Relaxed structures: I4/mmm Pt2Si(101) on Im-3m W(110)

4 cells of Pt2Si(101) on 8 of W(110), with [1-3-1] along [3-31]; the film is strained by +0.7% and −0.3% in the plane and +0.0% along its normal. The learned potential PET-MAD placed the film on the substrate, for up to three pairs of terminations. DFT then relaxed up to 6 Å on each side of the interface, with the rest of the substrate held and the rest of the film rigid, and the same atoms of each slab alone.

The interface (32 Pt, 16 Si and 48 W atoms), relaxed in r2SCAN+rVV10:
96
Lattice="-4.5594 5.1584 0 -6.3832 -5.1584 0 0 0 38.4" pbc="T T F"
W -5.47 -3.866 7.073
W -9.118 -1.287 7.073
W -6.382 -1.287 7.073
W -3.647 -1.287 7.073
W -7.294 1.292 7.073
W -4.559 1.292 7.073
W -1.823 1.292 7.073
W -5.47 3.871 7.073
W -6.382 -5.157 9.224
W -7.294 -2.578 9.224
W -4.558 -2.578 9.224
W -8.206 0.001 9.224
W -5.47 0.001 9.224
W -2.734 0.001 9.224
W -6.382 2.58 9.224
W -3.646 2.58 9.224
W -5.471 -3.869 11.452
W -9.119 -1.29 11.452
W -6.383 -1.29 11.452
W -3.647 -1.29 11.452
W -7.295 1.29 11.452
W -4.559 1.29 11.452
W -1.824 1.29 11.452
W -5.471 3.869 11.452
W -7.294 -2.581 13.701
W -4.567 -2.59 13.69
W -10.94 -0.001 13.692
W -8.209 0.002 13.702
W -5.476 -0.002 13.68
W -2.735 -0.002 13.678
W -6.381 2.577 13.682
W -3.644 2.584 13.681
W -6.401 -1.296 15.935
W -3.633 -1.298 15.867
W -7.288 1.276 15.947
W -4.582 1.284 15.875
W -1.798 1.295 15.915
W -5.465 3.871 15.923
W -5.466 -3.878 15.968
W -9.129 -1.269 15.951
W -2.76 0.017 18.006
W -3.655 2.538 18.028
W -4.526 -2.553 18.057
W -5.454 -0.015 18.073
W -7.301 -2.568 18.153
W -6.418 2.599 18.193
W -8.188 -0.007 18.278
W -4.583 5.107 18.301
Pt -5.6 -3.278 20.313
Pt -9.254 -1.831 20.334
Si -3.822 1.052 20.267
Pt -2.113 -0.677 20.435
Pt -6.191 0.726 20.467
Si -7.831 2.389 20.548
Si -6.96 -1.45 20.89
Si -4.447 4.924 21.104
Pt -4.536 -1.056 21.785
Pt -8.502 0.302 21.903
Pt -1.454 1.536 21.899
Pt -5.093 2.744 21.886
Pt -6.881 -1.462 23.408
Pt -7.511 2.417 23.356
Pt -3.697 1.041 23.458
Pt -4.405 4.97 23.505
Si -4.528 -1.094 24.221
Si -8.394 0.271 24.271
Si -1.373 1.543 24.273
Si -5.223 2.788 24.263
Pt -5.4 -3.211 25.059
Pt -2.208 -0.632 25.059
Pt -6.084 0.658 25.059
Pt -2.892 3.237 25.059
Pt -4.662 -1.082 26.702
Pt -8.538 0.207 26.702
Pt -1.471 1.497 26.702
Pt -5.346 2.787 26.702
Si -5.529 -3.235 27.503
Si -2.337 -0.656 27.503
Si -6.212 0.634 27.503
Si -3.021 3.213 27.503
Pt -7.081 -1.523 28.336
Pt -3.89 1.056 28.336
Pt -7.765 2.346 28.336
Pt -4.574 4.925 28.336
Pt -5.549 -3.246 29.908
Pt -2.358 -0.666 29.908
Pt -6.233 0.623 29.908
Pt -3.042 3.202 29.908
Si -7.028 -1.521 30.87
Si -3.837 1.058 30.87
Si -7.712 2.348 30.87
Si -4.521 4.927 30.87
Pt -4.699 -1.095 31.34
Pt -8.575 0.195 31.34
Pt -1.508 1.484 31.34
Pt -5.383 2.774 31.34

The strained slab of I4/mmm Pt2Si(101) alone (32 Pt and 16 Si atoms), relaxed in r2SCAN+rVV10:
48
Lattice="-4.5594 5.1584 0 -6.3832 -5.1584 0 0 0 24" pbc="T T F"
Pt -5.404 -3.209 6.535
Pt -2.212 -0.63 6.535
Pt -6.087 0.66 6.535
Pt -2.896 3.239 6.535
Si -6.946 -1.494 7.022
Si -3.755 1.085 7.022
Si -7.63 2.374 7.022
Si -4.439 4.954 7.022
Pt -4.552 -1.063 7.955
Pt -8.428 0.227 7.955
Pt -1.361 1.516 7.955
Pt -5.236 2.806 7.955
Pt -6.892 -1.498 9.542
Pt -3.7 1.082 9.542
Pt -7.576 2.371 9.543
Pt -4.384 4.95 9.542
Si -4.551 -1.076 10.366
Si -8.426 0.214 10.366
Si -1.359 1.503 10.366
Si -5.235 2.793 10.366
Pt -5.408 -3.23 11.179
Pt -2.216 -0.651 11.179
Pt -6.092 0.638 11.179
Pt -2.9 3.217 11.179
Pt -4.671 -1.102 12.821
Pt -8.546 0.188 12.821
Pt -1.479 1.477 12.821
Pt -5.354 2.767 12.821
Si -5.537 -3.254 13.623
Si -2.345 -0.675 13.623
Si -6.221 0.614 13.623
Si -3.029 3.193 13.623
Pt -7.089 -1.542 14.456
Pt -3.898 1.037 14.456
Pt -7.773 2.326 14.456
Pt -4.582 4.906 14.456
Pt -5.557 -3.265 16.028
Pt -2.366 -0.686 16.028
Pt -6.241 0.604 16.028
Pt -3.05 3.183 16.028
Si -7.037 -1.541 16.99
Si -3.845 1.038 16.99
Si -7.721 2.328 16.99
Si -4.529 4.907 16.99
Pt -4.707 -1.115 17.46
Pt -8.583 0.175 17.46
Pt -1.516 1.465 17.46
Pt -5.391 2.754 17.46
